Relaxed point defects in GeS2 (P21/c)

Each is one defect in a periodic cell, named by the atoms that it adds and removes. Nearby atoms may have rearranged, and its site needn't be the most stable one. Unless it was free, the lattice is the bulk crystal's, which may come from another functional.

B in place of one Ge atom (BGe31S64, atomic moments summing to 0.6 μB), loosely relaxed in r2SCAN+rVV10:
96
Lattice="6.5523 0 11.4484 6.886 0 -11.4385 0 16.1224 0" pbc="T T T"
S 7.355 5.324 -10.292
S 7.985 10.906 -9.005
Ge 5.678 4.939 -8.869
Ge 5.786 10.521 -8.926
Ge 8.005 13.01 -8.286
Ge 7.904 2.454 -8.217
S 5.708 2.849 -8.11
S 9.057 4.119 -7.266
S 8.329 0.569 -7.101
S 5.625 6.301 -7.113
S 4.973 9.882 -6.938
S 6.333 13.391 -6.855
S 4.057 2.709 -4.593
S 8.668 6.228 -4.563
S 10.518 2.723 -4.483
S 7.53 2.686 -4.421
S 7.943 9.774 -4.293
S 5.309 15.543 -4.302
S 4.569 11.987 -4.164
S 11.289 8.494 -3.485
Ge 2.298 8.135 -3.382
Ge 9.098 8.07 -3.387
S 4.505 8.465 -3.436
B 9.06 2.505 -3.263
Ge 2.29 2.473 -3.229
S 7.898 13.26 -3.248
Ge 5.698 13.652 -3.182
Ge 5.734 3.028 -3.138
Ge 7.921 5.497 -2.583
Ge 4.532 10.498 -2.524
Ge 11.261 10.503 -2.522
Ge 7.918 11.146 -2.542
S 8.966 0.769 -2.432
S 5.739 5.127 -2.375
Ge 4.445 0.03 -2.321
Ge 11.118 0.126 -2.346
S 2.248 0.43 -2.329
S 9.104 3.727 -1.804
S 2.24 3.962 -1.585
S 12.258 1.789 -1.372
S 8.38 7.341 -1.393
S 1.476 7.503 -1.394
S 5.514 1.733 -1.34
S 4.849 14.267 -1.203
S 11.472 14.365 -1.205
S 9.554 10.719 -1.104
S 2.827 10.795 -1.119
S 6.235 10.758 -1.129
S 7.201 5.292 1.122
S 10.597 5.321 1.123
S 3.876 5.354 1.117
S 1.799 1.824 1.214
S 8.54 1.826 1.23
S 5.209 8.639 1.395
S 11.925 8.64 1.39
S 1.153 14.358 1.385
S 7.88 14.37 1.402
S 4.486 12.182 1.562
S 11.203 12.198 1.563
S 4.448 15.708 2.266
S 11.175 15.72 2.302
Ge 2.244 16.075 2.338
S 7.826 10.914 2.44
Ge 8.973 16.081 2.363
Ge 2.173 5.609 2.534
Ge 8.887 5.6 2.525
Ge 5.628 10.517 2.529
Ge 5.517 4.938 2.551
Ge 7.723 2.456 3.221
Ge 7.839 13.016 3.165
Ge 4.465 13.681 3.193
Ge 11.184 13.683 3.208
S 5.525 2.842 3.293
S 2.187 7.644 3.446
S 8.89 7.645 3.417
Ge 4.389 8.01 3.385
Ge 11.092 8.014 3.376
S 8.865 4.126 4.18
S 5.493 6.292 4.317
S 8.144 0.578 4.351
S 4.828 9.877 4.521
S 2.756 13.417 4.596
S 6.162 13.398 4.589
S 9.475 13.419 4.612
S 7.085 2.741 6.866
S 8.398 6.278 6.922
S 7.779 9.874 7.125
S 5.028 15.567 7.113
S 4.365 12.017 7.297
S 7.671 13.333 8.222
Ge 5.377 3.126 8.276
Ge 5.464 13.702 8.275
Ge 7.624 5.62 8.92
Ge 7.733 11.212 8.9
S 5.423 5.231 8.996
S 6.06 10.805 10.319

B in place of one Ge atom (BGe31S64, charge +2, atomic moments summing to 0.7 μB), loosely relaxed in r2SCAN+rVV10:
96
Lattice="6.5523 0 11.4484 6.886 0 -11.4385 0 16.1224 0" pbc="T T T"
S 7.356 5.3 -10.287
Ge 5.687 4.939 -8.851
Ge 5.831 10.511 -8.856
S 8.023 10.911 -8.94
Ge 8.036 13.026 -8.259
Ge 7.911 2.459 -8.219
S 5.711 2.846 -8.103
S 9.071 4.132 -7.27
S 8.349 0.58 -7.095
S 5.637 6.279 -7.073
S 5.031 9.871 -6.863
S 6.354 13.436 -6.851
S 3.971 2.636 -4.638
S 10.73 2.682 -4.555
S 7.315 2.773 -4.632
S 8.509 6.474 -4.569
S 5.323 15.531 -4.343
S 8.081 9.645 -4.224
S 4.571 11.973 -4.175
S 10.234 7.364 -3.915
Ge 2.261 8.097 -3.351
B 8.6 8.081 -3.352
S 4.468 8.46 -3.444
S 7.925 13.177 -3.448
Ge 2.316 2.404 -3.159
Ge 8.969 2.445 -3.215
Ge 5.609 3.072 -3.223
Ge 5.733 13.64 -3.235
S 5.575 5.221 -2.577
Ge 7.903 11.146 -2.566
Ge 7.735 5.613 -2.462
Ge 4.518 10.487 -2.529
Ge 11.091 16.109 -2.494
Ge 4.555 0.029 -2.327
S 8.915 0.371 -2.333
S 2.353 0.391 -2.203
Ge 11.213 11.866 -1.9
S 9.009 4.008 -1.605
S 8.029 7.627 -1.617
S 2.375 3.925 -1.546
S 12.246 1.549 -1.379
S 5.654 1.778 -1.424
S 11.847 14.173 -1.415
S 1.501 7.457 -1.338
S 5.046 14.289 -1.207
S 2.812 10.828 -1.134
S 6.239 10.773 -1.142
S 9.482 10.92 -0.978
S 3.893 5.383 1.127
S 1.811 1.831 1.219
S 8.504 1.82 1.203
S 7.199 5.363 1.168
S 10.599 5.363 1.161
S 5.216 8.664 1.426
S 7.884 14.337 1.429
S 1.205 14.354 1.398
S 11.943 8.644 1.451
S 4.535 12.2 1.587
S 11.194 12.16 1.636
S 11.18 15.72 2.225
S 4.482 15.732 2.284
Ge 2.275 16.089 2.344
Ge 8.975 16.081 2.338
Ge 2.174 5.618 2.523
Ge 5.515 4.967 2.582
Ge 8.894 5.63 2.57
Ge 5.64 10.526 2.584
S 7.844 10.888 2.561
Ge 7.727 2.464 3.207
Ge 7.879 13.011 3.213
Ge 4.481 13.708 3.21
Ge 11.21 13.724 3.211
S 5.532 2.867 3.322
S 2.148 7.659 3.422
Ge 4.346 8.033 3.393
Ge 11.114 8.019 3.44
S 8.913 7.652 3.508
S 8.877 4.116 4.187
S 8.17 0.586 4.333
S 5.448 6.322 4.349
S 4.755 9.895 4.548
S 2.788 13.43 4.625
S 6.175 13.409 4.617
S 9.515 13.473 4.635
S 7.143 2.686 6.926
S 5.092 15.659 6.926
S 8.366 6.226 6.968
S 7.674 9.788 7.161
S 4.479 12.006 7.349
Ge 5.788 13.774 7.839
S 7.927 13.292 7.969
Ge 5.483 3.013 8.364
Ge 7.742 11.222 8.85
Ge 7.694 5.556 8.993
S 5.51 5.064 9.224
S 6.144 10.986 10.418

In in place of one Ge atom (Ge31InS64, charge -1), relaxed in r2SCAN+rVV10:
96
Lattice="6.5523 0 11.4484 6.886 0 -11.4385 0 16.1224 0" pbc="T T T"
S 7.352 5.345 -10.288
S 7.983 10.913 -8.972
Ge 5.679 4.964 -8.86
Ge 5.783 10.528 -8.906
Ge 7.891 2.456 -8.247
S 5.694 2.855 -8.155
Ge 8.001 13.013 -8.247
S 9.045 4.109 -7.283
S 8.298 0.578 -7.111
S 5.636 6.298 -7.084
S 4.968 9.902 -6.912
S 6.314 13.409 -6.843
S 3.934 2.739 -4.588
S 7.268 2.677 -4.565
S 10.668 2.676 -4.58
S 8.041 9.65 -4.583
S 8.735 6.102 -4.531
S 5.104 15.587 -4.371
S 4.565 11.998 -4.128
Ge 9.118 8.068 -3.521
S 11.34 8.41 -3.472
S 7.88 13.501 -3.478
Ge 2.364 8.133 -3.38
S 4.551 8.503 -3.421
Ge 5.717 13.726 -3.267
Ge 8.966 2.428 -3.161
Ge 2.235 2.459 -3.177
Ge 5.593 3.116 -3.155
In 8.007 11.212 -2.695
S 5.648 5.228 -2.473
Ge 7.859 5.602 -2.545
Ge 11.291 10.392 -2.439
Ge 4.585 10.537 -2.447
Ge 11.178 0.023 -2.313
Ge 4.408 0.053 -2.338
S 2.21 0.446 -2.224
S 8.984 0.414 -2.217
S 2.208 3.962 -1.552
S 8.933 3.914 -1.526
S 8.283 7.502 -1.488
S 12.288 1.747 -1.384
S 5.524 1.77 -1.392
S 1.498 7.503 -1.4
S 4.918 14.323 -1.237
S 11.617 14.291 -1.167
S 2.82 10.765 -1.112
S 6.213 10.795 -1.054
S 9.663 10.583 -1.017
S 3.878 5.369 1.128
S 7.186 5.364 1.145
S 10.602 5.369 1.133
S 1.805 1.811 1.201
S 8.531 1.82 1.211
S 5.172 8.64 1.391
S 11.955 8.63 1.431
S 1.166 14.346 1.409
S 7.864 14.362 1.398
S 4.487 12.219 1.55
S 11.186 12.182 1.565
S 4.45 15.714 2.311
S 11.164 15.711 2.289
Ge 2.25 16.072 2.345
Ge 8.963 16.073 2.345
S 7.814 10.907 2.429
Ge 2.172 5.625 2.537
Ge 8.89 5.635 2.532
Ge 5.611 10.528 2.496
Ge 5.516 4.974 2.574
Ge 7.729 2.465 3.2
Ge 7.829 13.004 3.161
Ge 4.455 13.671 3.217
Ge 11.176 13.672 3.202
S 5.532 2.864 3.283
Ge 4.376 8.033 3.396
Ge 11.111 8.027 3.415
S 2.176 7.642 3.48
S 8.906 7.66 3.459
S 8.868 4.134 4.163
S 8.139 0.585 4.333
S 5.471 6.311 4.347
S 4.817 9.911 4.503
S 2.753 13.419 4.631
S 6.161 13.383 4.599
S 9.463 13.417 4.606
S 7.095 2.733 6.866
S 8.46 6.258 6.937
S 7.806 9.826 7.102
S 5.076 15.488 7.135
S 4.361 11.927 7.357
S 7.708 13.271 8.154
Ge 5.419 3.103 8.294
Ge 5.501 13.605 8.276
Ge 7.631 5.63 8.917
Ge 7.773 11.166 8.875
S 5.433 5.212 8.995
S 6.14 10.759 10.319

In in place of one Ge atom (Ge31InS64, charge +1), loosely relaxed in r2SCAN+rVV10:
96
Lattice="6.5523 0 11.4484 6.886 0 -11.4385 0 16.1224 0" pbc="T T T"
S 7.416 5.346 -10.221
S 8.016 10.903 -9.038
Ge 5.696 4.95 -8.859
Ge 5.821 10.511 -8.928
Ge 8.045 13.004 -8.311
Ge 7.929 2.448 -8.216
S 5.73 2.846 -8.141
S 9.116 4.071 -7.223
S 8.328 0.553 -7.106
S 5.619 6.29 -7.09
S 5.016 9.883 -6.933
S 6.344 13.403 -6.921
S 7.157 2.631 -4.671
S 3.676 2.741 -4.726
S 8.716 6.259 -4.658
S 7.963 9.791 -4.415
S 5.308 15.547 -4.411
S 4.499 12.01 -4.234
S 10.195 3.215 -3.674
Ge 5.414 3.21 -3.457
Ge 9.117 8.125 -3.472
S 4.533 8.482 -3.537
S 11.305 8.535 -3.514
S 7.868 13.22 -3.454
Ge 2.336 8.116 -3.378
Ge 5.693 13.633 -3.283
Ge 2.08 2.483 -3.182
In 7.96 1.519 -2.659
Ge 7.848 5.61 -2.728
Ge 7.92 11.144 -2.651
S 5.649 5.232 -2.559
Ge 4.537 10.507 -2.601
Ge 11.278 10.564 -2.568
Ge 4.386 0.017 -2.466
S 2.201 0.415 -2.325
S 9.158 3.802 -1.963
Ge 11.307 16.112 -1.999
S 5.523 1.827 -1.603
S 9.124 15.896 -1.596
S 2.304 3.917 -1.513
S 8.277 7.419 -1.506
S 1.674 7.557 -1.305
S 4.928 14.347 -1.283
S 2.851 10.795 -1.179
S 6.243 10.806 -1.222
S 9.542 10.756 -1.184
S 12.258 1.779 -1.013
S 12.021 14.235 -1.039
S 7.228 5.346 1.04
S 8.571 1.858 1.135
S 10.628 5.335 1.113
S 3.874 5.413 1.131
S 1.863 1.828 1.233
S 7.893 14.355 1.344
S 11.969 8.62 1.401
S 5.205 8.662 1.378
S 1.238 14.359 1.369
S 11.192 12.139 1.538
S 4.505 12.204 1.538
S 11.202 15.71 2.179
Ge 9 16.085 2.244
S 4.504 15.727 2.303
Ge 2.302 16.073 2.348
S 7.85 10.935 2.399
Ge 5.561 4.967 2.493
Ge 8.898 5.646 2.476
Ge 5.655 10.54 2.501
Ge 2.221 5.615 2.62
Ge 7.739 2.477 3.124
Ge 7.856 13.034 3.135
Ge 11.204 13.682 3.125
S 5.542 2.848 3.164
Ge 4.496 13.681 3.19
S 8.909 7.668 3.41
Ge 4.446 8.031 3.389
Ge 11.116 8.021 3.384
S 2.247 7.646 3.54
S 8.818 4.161 4.12
S 8.179 0.598 4.239
S 5.581 6.3 4.273
S 4.891 9.903 4.51
S 2.783 13.404 4.587
S 6.193 13.395 4.58
S 9.506 13.476 4.551
S 8.335 6.219 7.031
S 6.768 2.811 7.073
S 7.771 9.793 7.091
S 4.374 12.131 7.302
S 5.101 15.684 7.343
S 7.791 13.262 7.995
Ge 5.624 13.714 8.287
Ge 5.366 3.245 8.758
Ge 7.77 11.192 8.817
Ge 7.71 5.663 9.105
S 5.532 5.326 9.484
S 6.098 10.839 10.257

In in place of one Ge atom (Ge31InS64, atomic moments summing to 0.6 μB), relaxed in r2SCAN+rVV10:
96
Lattice="6.5523 0 11.4484 6.886 0 -11.4385 0 16.1224 0" pbc="T T T"
S 7.349 5.34 -10.287
S 7.988 10.906 -8.975
Ge 5.674 4.958 -8.862
Ge 5.79 10.515 -8.902
Ge 8.005 13.011 -8.26
Ge 7.885 2.452 -8.247
S 5.689 2.852 -8.147
S 9.049 4.102 -7.286
S 8.294 0.571 -7.112
S 5.633 6.29 -7.082
S 4.987 9.888 -6.905
S 6.313 13.398 -6.854
S 3.924 2.735 -4.583
S 7.256 2.678 -4.573
S 10.665 2.663 -4.585
S 8.13 9.685 -4.561
S 8.692 6.12 -4.549
S 5.077 15.608 -4.382
S 4.607 11.976 -4.149
S 7.859 13.506 -3.555
Ge 9.16 8.036 -3.499
S 11.371 8.407 -3.485
Ge 2.357 8.124 -3.381
S 4.553 8.496 -3.402
Ge 5.675 13.753 -3.287
Ge 8.956 2.421 -3.179
Ge 2.226 2.46 -3.168
Ge 5.584 3.119 -3.157
In 8.018 11.248 -2.649
S 5.633 5.237 -2.474
Ge 7.838 5.59 -2.549
Ge 11.33 10.391 -2.447
Ge 4.586 10.527 -2.445
Ge 11.172 0.02 -2.304
Ge 4.406 0.074 -2.331
S 2.21 0.448 -2.202
S 8.969 0.406 -2.201
S 8.933 3.911 -1.541
S 2.206 3.966 -1.544
S 8.312 7.491 -1.483
S 12.266 1.746 -1.371
S 5.532 1.779 -1.389
S 1.484 7.508 -1.404
S 4.953 14.333 -1.242
S 11.606 14.279 -1.165
S 2.833 10.8 -1.11
S 9.691 10.562 -1.007
S 6.221 10.807 -1.049
S 3.877 5.376 1.126
S 7.186 5.361 1.143
S 10.597 5.37 1.134
S 1.796 1.809 1.199
S 8.521 1.822 1.211
S 5.165 8.645 1.389
S 11.946 8.624 1.431
S 1.166 14.345 1.4
S 7.869 14.357 1.404
S 4.481 12.22 1.555
S 11.198 12.175 1.564
S 4.451 15.72 2.305
S 11.162 15.71 2.28
Ge 2.248 16.073 2.341
Ge 8.96 16.078 2.346
S 7.81 10.906 2.432
Ge 2.17 5.619 2.536
Ge 8.886 5.632 2.534
Ge 5.606 10.529 2.5
Ge 5.514 4.975 2.573
Ge 7.723 2.468 3.203
Ge 7.825 13.002 3.169
Ge 4.457 13.682 3.215
Ge 11.169 13.676 3.197
S 5.528 2.868 3.291
Ge 4.369 8.029 3.392
Ge 11.106 8.015 3.418
S 2.171 7.639 3.48
S 8.902 7.659 3.463
S 8.87 4.132 4.167
S 8.141 0.586 4.335
S 5.478 6.319 4.344
S 4.806 9.909 4.504
S 2.753 13.415 4.626
S 6.157 13.387 4.604
S 9.467 13.41 4.609
S 7.087 2.722 6.873
S 8.454 6.255 6.936
S 7.833 9.842 7.098
S 5.053 15.49 7.134
S 4.365 11.921 7.359
S 7.705 13.283 8.145
Ge 5.412 3.096 8.297
Ge 5.501 13.618 8.275
Ge 7.624 5.625 8.919
Ge 7.785 11.181 8.869
S 5.425 5.205 9.004
S 6.16 10.753 10.325

Al in place of one Ge atom (AlGe31S64, charge +1), loosely relaxed in r2SCAN+rVV10:
96
Lattice="6.5523 0 11.4484 6.886 0 -11.4385 0 16.1224 0" pbc="T T T"
S 7.409 5.351 -10.215
S 7.996 10.907 -9.054
Ge 5.801 10.515 -8.935
Ge 5.696 4.947 -8.845
Ge 8.021 13.014 -8.341
Ge 7.924 2.446 -8.221
S 5.727 2.848 -8.115
S 9.121 4.062 -7.229
S 8.339 0.542 -7.137
S 5.611 6.296 -7.084
S 4.999 9.89 -6.937
S 6.327 13.398 -6.936
S 3.74 2.709 -4.685
S 7.263 2.559 -4.615
S 8.792 6.198 -4.638
S 7.972 9.693 -4.422
S 5.343 15.545 -4.412
S 4.489 12.061 -4.218
S 10.208 3.139 -3.672
Ge 5.505 3.207 -3.468
Ge 9.18 8.077 -3.464
S 4.476 8.506 -3.53
S 11.36 8.495 -3.516
S 7.934 13.155 -3.525
Ge 2.274 8.165 -3.375
Ge 5.773 13.635 -3.295
Ge 2.175 2.475 -3.099
Ge 7.889 5.594 -2.718
Ge 7.93 11.092 -2.691
Al 7.964 1.797 -2.638
S 5.69 5.246 -2.598
Ge 4.515 10.537 -2.605
Ge 11.289 10.528 -2.576
Ge 4.573 0.031 -2.415
S 2.407 0.465 -2.127
Ge 11.065 16.092 -2.076
S 9.159 3.705 -1.964
S 8.852 16.099 -1.833
S 5.766 1.863 -1.601
S 2.361 3.99 -1.505
S 8.359 7.373 -1.484
S 1.592 7.58 -1.314
S 6.249 10.801 -1.252
S 5.108 14.349 -1.259
S 9.536 10.693 -1.209
S 2.839 10.84 -1.171
S 11.709 14.199 -1.093
S 12.14 1.658 -1.009
S 7.229 5.319 1.059
S 10.62 5.319 1.13
S 3.878 5.415 1.141
S 1.827 1.848 1.209
S 8.558 1.869 1.162
S 1.184 14.365 1.333
S 7.885 14.37 1.331
S 11.951 8.619 1.399
S 5.201 8.651 1.371
S 11.166 12.137 1.532
S 4.49 12.188 1.514
S 4.473 15.719 2.221
S 11.186 15.714 2.184
Ge 2.272 16.076 2.296
Ge 8.986 16.09 2.258
S 7.839 10.939 2.375
Ge 5.556 4.957 2.511
Ge 8.894 5.634 2.499
Ge 5.647 10.535 2.488
Ge 2.218 5.614 2.623
Ge 7.842 13.038 3.114
Ge 4.479 13.688 3.144
Ge 11.182 13.681 3.119
Ge 7.73 2.474 3.155
S 5.532 2.844 3.198
S 8.897 7.665 3.411
Ge 4.446 8.027 3.386
Ge 11.104 8.023 3.386
S 2.249 7.64 3.551
S 8.812 4.157 4.152
S 8.168 0.588 4.258
S 5.584 6.304 4.28
S 4.893 9.901 4.501
S 2.769 13.419 4.546
S 6.17 13.417 4.545
S 9.483 13.467 4.544
S 8.283 6.267 7.018
S 7.741 9.871 7.104
S 6.84 2.684 7.158
S 4.382 12.054 7.257
S 4.944 15.649 7.295
S 7.7 13.347 8.091
Ge 5.499 13.712 8.279
Ge 5.386 3.143 8.795
Ge 7.741 11.253 8.849
Ge 7.689 5.672 9.089
S 5.529 5.239 9.493
S 6.073 10.848 10.279

Al in place of one Ge atom (AlGe31S64, charge +3), loosely relaxed in r2SCAN+rVV10:
96
Lattice="6.5523 0 11.4484 6.886 0 -11.4385 0 16.1224 0" pbc="T T T"
S 7.308 5.326 -10.245
S 7.933 10.885 -9.022
Ge 5.737 10.503 -8.927
Ge 5.631 4.934 -8.82
Ge 7.966 13.001 -8.336
Ge 7.839 2.433 -8.222
S 5.644 2.826 -8.1
S 8.988 4.089 -7.229
S 8.269 0.535 -7.125
S 5.581 6.298 -7.063
S 4.93 9.896 -6.928
S 6.282 13.446 -6.942
S 4.027 2.819 -4.606
S 7.385 2.81 -4.633
S 10.775 2.673 -4.524
S 5.367 15.637 -4.355
S 9.248 6.102 -4.318
S 8.198 9.64 -4.255
S 4.66 12.044 -4.224
S 10.769 7.239 -3.678
S 4.434 8.511 -3.535
Ge 2.23 8.148 -3.427
S 7.961 13.295 -3.402
Ge 9.002 2.439 -3.191
Ge 5.705 3.216 -3.219
Ge 5.745 13.747 -3.243
Ge 2.378 2.51 -3.14
Ge 7.806 11.208 -2.754
S 5.811 5.374 -2.63
Al 9.255 8.603 -2.586
Ge 4.508 10.531 -2.604
Ge 11.081 16.076 -2.521
S 8.916 0.345 -2.356
Ge 4.618 0.149 -2.333
Ge 7.985 5.669 -2.349
S 2.419 0.492 -2.204
Ge 11.255 11.819 -2.049
S 9.051 3.886 -1.489
S 2.347 4.016 -1.505
S 11.807 14.085 -1.479
S 12.27 1.468 -1.365
S 5.71 1.903 -1.426
S 1.444 7.558 -1.401
S 9.519 10.66 -1.229
S 6.254 10.758 -1.233
S 2.81 10.886 -1.212
S 5.061 14.387 -1.219
S 8.244 7.405 -1.034
S 1.762 1.839 1.214
S 8.321 1.797 1.214
S 7.116 5.237 1.235
S 10.543 5.341 1.188
S 3.841 5.36 1.211
S 1.173 14.342 1.33
S 5.104 8.616 1.418
S 11.849 8.615 1.413
S 7.787 14.313 1.389
S 4.469 12.179 1.535
S 11.119 12.151 1.535
S 11.08 15.71 2.135
S 4.424 15.72 2.282
Ge 2.214 16.076 2.312
Ge 8.876 16.052 2.312
Ge 5.565 10.499 2.534
S 7.772 10.855 2.466
Ge 2.113 5.596 2.588
Ge 8.83 5.586 2.591
Ge 5.449 4.922 2.676
Ge 11.131 13.709 3.122
Ge 7.813 12.968 3.158
Ge 4.411 13.678 3.172
Ge 7.646 2.429 3.262
Ge 4.304 8.012 3.422
Ge 11.035 8.007 3.42
S 5.453 2.836 3.465
S 8.834 7.623 3.503
S 2.111 7.603 3.582
S 8.844 4.066 4.21
S 8.129 0.531 4.339
S 5.44 6.332 4.402
S 4.723 9.899 4.527
S 2.708 13.385 4.568
S 6.111 13.354 4.572
S 9.458 13.424 4.568
S 8.312 6.246 6.943
S 5.086 15.68 6.89
S 7.183 2.738 6.956
S 7.673 9.839 7.051
S 4.496 12.011 7.212
Ge 5.793 13.779 7.742
S 7.932 13.339 7.941
Ge 5.522 2.963 8.403
Ge 7.752 11.246 8.757
Ge 7.681 5.623 8.989
S 5.517 5.015 9.34
S 6.131 10.892 10.294

Al in place of one Ge atom (AlGe31S64, charge +2, atomic moments summing to 0.6 μB), loosely relaxed in r2SCAN+rVV10:
96
Lattice="6.5523 0 11.4484 6.886 0 -11.4385 0 16.1224 0" pbc="T T T"
S 7.312 5.309 -10.253
S 7.934 10.888 -9.028
Ge 5.739 10.494 -8.93
Ge 5.635 4.934 -8.822
Ge 7.963 13.002 -8.342
Ge 7.853 2.442 -8.219
S 5.658 2.831 -8.099
S 9.006 4.099 -7.238
S 8.279 0.543 -7.124
S 5.588 6.299 -7.065
S 4.927 9.89 -6.936
S 6.282 13.427 -6.938
S 4.036 2.81 -4.602
S 7.387 2.802 -4.621
S 10.781 2.656 -4.513
S 5.351 15.638 -4.354
S 9.219 6.117 -4.328
S 8.149 9.684 -4.261
S 4.659 12.039 -4.22
S 10.726 7.308 -3.732
S 4.438 8.509 -3.519
Ge 2.231 8.134 -3.409
S 7.951 13.318 -3.388
Ge 9.006 2.442 -3.18
Ge 5.709 3.214 -3.208
Ge 5.732 13.752 -3.241
Ge 2.385 2.518 -3.135
Ge 7.792 11.231 -2.746
S 5.818 5.365 -2.609
Al 9.209 8.62 -2.615
Ge 4.509 10.53 -2.594
Ge 11.075 16.078 -2.528
Ge 4.608 0.152 -2.329
S 8.912 0.343 -2.349
Ge 8 5.67 -2.348
S 2.411 0.493 -2.208
Ge 11.25 11.813 -2.052
S 9.045 3.883 -1.482
S 2.398 4.022 -1.508
S 11.8 14.079 -1.489
S 12.27 1.451 -1.364
S 5.71 1.891 -1.418
S 1.449 7.545 -1.386
S 9.511 10.666 -1.232
S 6.246 10.781 -1.218
S 2.807 10.893 -1.207
S 5.042 14.385 -1.218
S 8.238 7.417 -1.043
S 1.766 1.841 1.214
S 8.377 1.806 1.233
S 7.122 5.232 1.242
S 10.543 5.341 1.192
S 3.852 5.355 1.202
S 1.16 14.352 1.333
S 5.14 8.612 1.413
S 11.848 8.609 1.407
S 7.782 14.322 1.398
S 11.121 12.145 1.533
S 4.476 12.176 1.531
S 11.079 15.7 2.158
S 4.425 15.719 2.273
Ge 2.216 16.08 2.314
Ge 8.876 16.057 2.329
Ge 5.568 10.495 2.532
S 7.775 10.853 2.479
Ge 2.121 5.603 2.575
Ge 8.833 5.576 2.603
Ge 5.449 4.912 2.681
Ge 11.131 13.697 3.126
Ge 7.811 12.966 3.155
Ge 4.412 13.679 3.159
Ge 7.652 2.432 3.262
Ge 4.307 8.003 3.406
Ge 11.034 8 3.414
S 5.461 2.828 3.458
S 2.111 7.628 3.509
S 8.834 7.621 3.496
S 8.854 4.062 4.22
S 8.124 0.535 4.352
S 5.422 6.323 4.4
S 4.721 9.891 4.516
S 2.708 13.389 4.558
S 6.107 13.358 4.569
S 9.457 13.412 4.568
S 5.075 15.673 6.881
S 7.186 2.736 6.966
S 8.316 6.241 6.957
S 7.677 9.827 7.057
S 4.497 11.998 7.207
Ge 5.786 13.773 7.732
S 7.925 13.333 7.934
Ge 5.525 2.967 8.416
Ge 7.753 11.24 8.756
Ge 7.683 5.604 9.005
S 5.528 5.005 9.338
S 6.131 10.896 10.293
